Relaxed structures: Cc Cu2GeS3(010) on Fd-3m Y2Ti2O7(110)

2 cells of Cu2GeS3(010) on 1 of Y2Ti2O7(110), with [101] along [1-10]; the film is strained by −3.4% and −4.2% in the plane and +3.1% along its normal. The learned potential PET-MAD placed the film on the substrate, for up to three pairs of terminations. DFT then relaxed up to 6 Å on each side of the interface, with the rest of the substrate held and the rest of the film rigid, and the same atoms of each slab alone.

The interface (32 Cu, 16 Ge, 84 O, 48 S, 24 Ti and 24 Y atoms), relaxed in r2SCAN+rVV10:
228
Lattice="7.1271 0 0 0 10.0793 0 0 0 60.48" pbc="T T F"
O 2 2.576 7.713
O 5.124 2.575 7.71
Y 7.125 4.025 8.031
Ti 3.562 3.559 8.067
O 2.16 5.068 8.248
O 4.972 5.071 8.248
O 0.002 5.932 9.333
O 3.564 7.019 9.646
O 0 9.928 9.605
O 3.562 0.152 9.655
Y 1.793 1.359 9.688
Y 5.333 1.358 9.688
O 7.126 2.785 9.726
Ti 1.869 6.147 9.739
Ti 5.257 6.149 9.737
O 3.563 3.017 9.782
O 1.45 7.645 10.999
O 5.677 7.645 10.999
O 2 5.03 11.17
O 5.125 5.031 11.168
Y 3.565 8.757 11.188
Ti 0 8.946 11.168
Ti 3.565 3.728 11.642
Y 0.001 3.649 11.684
O 1.444 0.04 11.8
O 5.68 0.04 11.797
O 2.118 2.55 11.844
O 5.009 2.55 11.845
O 3.563 4.652 13.24
Y 5.402 6.449 13.245
Y 1.722 6.451 13.243
O 3.562 7.64 13.183
O 7.126 8.039 13.246
O 3.566 0.519 13.309
Ti 1.795 1.181 13.278
Ti 5.347 1.183 13.279
O 0 2.076 13.291
O 7.125 5.097 13.297
O 1.461 0 14.723
O 5.666 0 14.723
O 2.103 2.52 14.723
O 5.024 2.52 14.723
Y 0 3.78 15.044
Ti 3.564 3.78 15.044
Ti 0 8.819 15.044
Y 3.564 8.819 15.044
O 2.103 5.04 15.365
O 5.024 5.04 15.365
O 1.461 7.559 15.365
O 5.666 7.559 15.365
O 3.564 0 16.826
Y 1.782 1.26 16.826
Y 5.345 1.26 16.826
O 0 2.52 16.826
O 3.564 2.974 16.826
O 0 5.494 16.826
Ti 1.782 6.3 16.826
Ti 5.345 6.3 16.826
O 3.564 7.106 16.826
O 0 9.625 16.826
O 2.103 5.04 18.287
O 5.024 5.04 18.287
O 1.461 7.559 18.287
O 5.666 7.559 18.287
Y 0 3.78 18.608
Ti 3.564 3.78 18.608
Ti 0 8.819 18.608
Y 3.564 8.819 18.608
O 1.461 0 18.929
O 5.666 0 18.929
O 2.103 2.52 18.929
O 5.024 2.52 18.929
O 3.564 0.454 20.39
Ti 1.782 1.26 20.39
Ti 5.345 1.26 20.39
O 0 2.066 20.39
O 3.564 4.586 20.39
O 0 5.04 20.39
Y 1.782 6.3 20.39
Y 5.345 6.3 20.39
O 3.564 7.559 20.39
O 0 8.013 20.39
O 1.461 0 21.85
O 5.666 0 21.85
O 2.103 2.52 21.85
O 5.024 2.52 21.85
Y 0 3.78 22.171
Ti 3.564 3.78 22.171
Ti 0 8.819 22.171
Y 3.564 8.819 22.171
O 2.103 5.04 22.492
O 5.024 5.04 22.492
O 1.461 7.559 22.492
O 5.666 7.559 22.492
O 3.568 0.039 23.91
Y 5.305 1.368 23.917
O 3.567 2.998 23.946
O 0.004 5.539 23.919
Ti 1.777 6.244 23.914
Ti 5.357 6.229 23.937
O 3.564 7.113 23.931
Y 1.849 1.398 23.966
O 0 2.576 23.999
O 7.114 9.624 23.986
O 2.109 5.097 25.414
O 5.001 5.081 25.394
O 1.443 7.575 25.394
O 5.689 7.573 25.412
Y 3.574 8.679 25.552
Ti 0.006 8.742 25.65
O 1.592 0.005 25.981
O 5.532 0.007 26.006
Y 0.003 3.752 25.95
Ti 3.543 3.929 25.994
O 2.091 2.615 26.123
O 5.03 2.617 26.123
Ti 1.7 1.135 27.404
Ti 5.393 1.207 27.356
O 7.12 1.984 27.516
O 0.002 5.196 27.509
Y 1.78 6.374 27.486
O 3.56 7.78 27.502
O 0.031 8.047 27.523
O 3.563 4.869 27.568
Y 5.357 6.385 27.583
O 3.556 1.007 27.86
O 1.427 9.971 28.741
O 5.678 10.041 28.788
Y 3.51 9.174 29.209
Ti 6.961 8.802 29.252
O 5.579 7.599 29.611
O 1.669 7.514 29.762
Ge 5.51 1.817 31.109
S 3.584 5.197 31.066
S 0.061 5.097 31.201
Ge 1.778 6.451 31.223
Cu 5.41 6.467 31.319
S 0.004 0.125 31.389
S 3.78 0.302 31.561
Cu 1.821 1.172 31.923
Cu 3.74 4.142 33.049
S 1.846 7.701 33.123
S 5.448 2.723 33.243
Cu 0.038 4.13 33.217
S 5.438 7.713 33.234
S 1.885 2.86 33.327
Cu 3.638 9.02 33.33
Cu 0.089 9.059 33.291
Ge 1.75 1.562 35.101
Cu 5.454 1.567 35.131
S 3.616 5.182 35.135
Cu 1.912 6.629 35.089
Ge 5.293 6.562 35.093
S 0.061 0.165 35.174
S 3.637 0.247 35.188
S 0.075 5.318 35.199
S 5.411 2.693 37.092
S 1.84 2.784 37.056
Cu 3.664 4.099 37.109
Ge 7.084 4.069 37.133
S 1.847 7.732 37.092
S 5.403 7.824 37.056
Cu 0.101 9.139 37.109
Ge 3.521 9.109 37.133
S 0.066 0.222 39.038
S 3.631 0.224 38.966
Cu 1.851 1.573 38.961
Cu 5.414 1.576 39.044
S 0.068 5.263 38.966
S 3.63 5.262 39.038
Cu 1.851 6.615 39.044
Cu 5.414 6.612 38.961
S 1.843 2.691 40.911
S 5.405 2.788 40.948
Cu 0.101 4.103 40.894
Ge 3.517 4.066 40.869
S 5.407 7.73 40.911
S 1.841 7.828 40.948
Cu 3.665 9.142 40.894
Ge 7.081 9.106 40.869
S 0.058 0.264 42.816
S 3.622 5.304 42.816
S 3.629 0.173 42.852
Ge 5.303 1.549 42.894
Cu 1.883 1.579 42.869
S 0.065 5.213 42.852
Ge 1.739 6.589 42.894
Cu 5.446 6.619 42.869
S 5.413 2.743 44.726
Cu 3.632 4.092 44.721
S 1.849 7.783 44.726
Cu 0.069 9.132 44.721
S 1.848 2.742 44.798
Cu 0.069 4.096 44.804
S 5.411 7.782 44.798
Cu 3.632 9.135 44.804
Ge 1.735 1.547 46.629
Ge 5.299 6.586 46.629
S 0.062 0.171 46.671
S 3.623 0.268 46.708
Cu 5.447 1.583 46.654
S 3.625 5.21 46.671
S 0.06 5.308 46.708
Cu 1.883 6.623 46.654
S 5.422 2.67 48.636
S 1.84 2.766 48.594
Cu 3.674 4.097 48.606
Ge 7.09 4.068 48.638
S 1.858 7.709 48.636
S 5.403 7.806 48.594
Cu 0.111 9.136 48.606
Ge 3.527 9.107 48.638
S 3.639 0.235 50.456
S 0.075 5.274 50.456
S 0.036 0.2 50.557
Cu 1.832 1.618 50.613
S 3.599 5.239 50.557
Cu 5.396 6.657 50.613
Cu 5.387 1.696 50.72
Cu 1.823 6.736 50.72
Cu 0.095 3.576 51.841
Cu 3.658 8.615 51.841
Ge 3.675 3.53 51.914
Ge 0.112 8.57 51.914
S 1.888 2.623 52.678
S 5.452 7.662 52.678
S 5.445 2.687 52.787
S 1.881 7.727 52.787

The strained slab of Cc Cu2GeS3(010) alone (32 Cu, 16 Ge and 48 S atoms), relaxed in r2SCAN+rVV10:
96
Lattice="7.1271 0 0 0 10.0793 0 0 0 35.84" pbc="T T F"
S 0.129 0.151 7.013
S 3.696 5.192 7.012
S 3.674 0.086 7.115
S 0.116 5.123 7.119
Ge 5.473 0.982 7.9
Ge 1.914 6.022 7.901
Cu 1.895 1.038 7.952
Cu 5.463 6.077 7.952
Cu 3.614 4.202 9.057
Cu 0.052 9.241 9.059
S 5.386 2.717 9.243
Cu 0.064 4.11 9.17
S 1.826 7.757 9.243
Cu 3.632 9.151 9.166
S 1.875 2.74 9.348
S 5.44 7.78 9.348
S 0.079 0.125 11.165
S 3.639 0.23 11.202
Ge 1.751 1.525 11.165
Cu 5.466 1.561 11.184
S 3.642 5.165 11.164
S 0.076 5.27 11.202
Cu 1.903 6.601 11.184
Ge 5.313 6.564 11.165
S 5.428 2.672 13.132
S 1.858 2.763 13.096
Cu 3.682 4.079 13.149
S 1.865 7.712 13.132
S 5.421 7.803 13.096
Cu 0.119 9.118 13.149
Ge 7.102 4.049 13.173
Ge 3.539 9.088 13.173
S 3.649 0.203 15.006
Cu 1.869 1.552 15.001
S 0.085 5.243 15.006
Cu 5.432 6.592 15.001
S 0.084 0.202 15.078
Cu 5.432 1.555 15.084
S 3.647 5.242 15.078
Cu 1.868 6.595 15.084
Ge 3.535 4.046 16.909
Cu 0.119 4.082 16.934
Cu 3.683 9.122 16.934
Ge 7.098 9.085 16.909
S 1.861 2.67 16.951
S 5.423 2.768 16.988
S 5.425 7.71 16.951
S 1.859 7.807 16.988
S 0.076 0.243 18.857
S 3.647 0.152 18.892
Ge 5.32 1.529 18.933
Cu 1.9 1.559 18.909
S 0.083 5.192 18.892
S 3.639 5.283 18.857
Ge 1.757 6.569 18.933
Cu 5.464 6.598 18.909
S 1.865 2.722 20.838
S 5.431 2.723 20.766
Cu 0.086 4.075 20.844
Cu 3.65 4.072 20.761
S 1.867 7.762 20.766
S 5.429 7.761 20.838
Cu 0.087 9.111 20.761
Cu 3.65 9.115 20.844
S 0.079 0.15 22.711
S 3.641 0.248 22.748
Ge 1.753 1.526 22.669
Cu 5.464 1.562 22.694
S 3.643 5.19 22.711
S 0.077 5.287 22.748
Cu 1.901 6.602 22.694
Ge 5.317 6.566 22.669
S 1.857 2.746 24.634
Cu 3.692 4.076 24.646
S 5.421 7.785 24.634
Cu 0.129 9.116 24.646
S 5.439 2.649 24.676
Ge 7.108 4.047 24.678
S 1.876 7.689 24.676
Ge 3.544 9.087 24.678
S 3.657 0.214 26.496
S 0.093 5.254 26.496
S 0.053 0.179 26.597
S 3.617 5.219 26.597
Cu 1.85 1.597 26.653
Cu 5.413 6.637 26.653
Cu 5.404 1.675 26.76
Cu 1.841 6.715 26.76
Cu 0.112 3.555 27.881
Cu 3.676 8.595 27.881
Ge 3.693 3.51 27.954
Ge 0.13 8.549 27.954
S 1.906 2.602 28.718
S 5.47 7.642 28.718
S 5.463 2.667 28.827
S 1.899 7.706 28.827
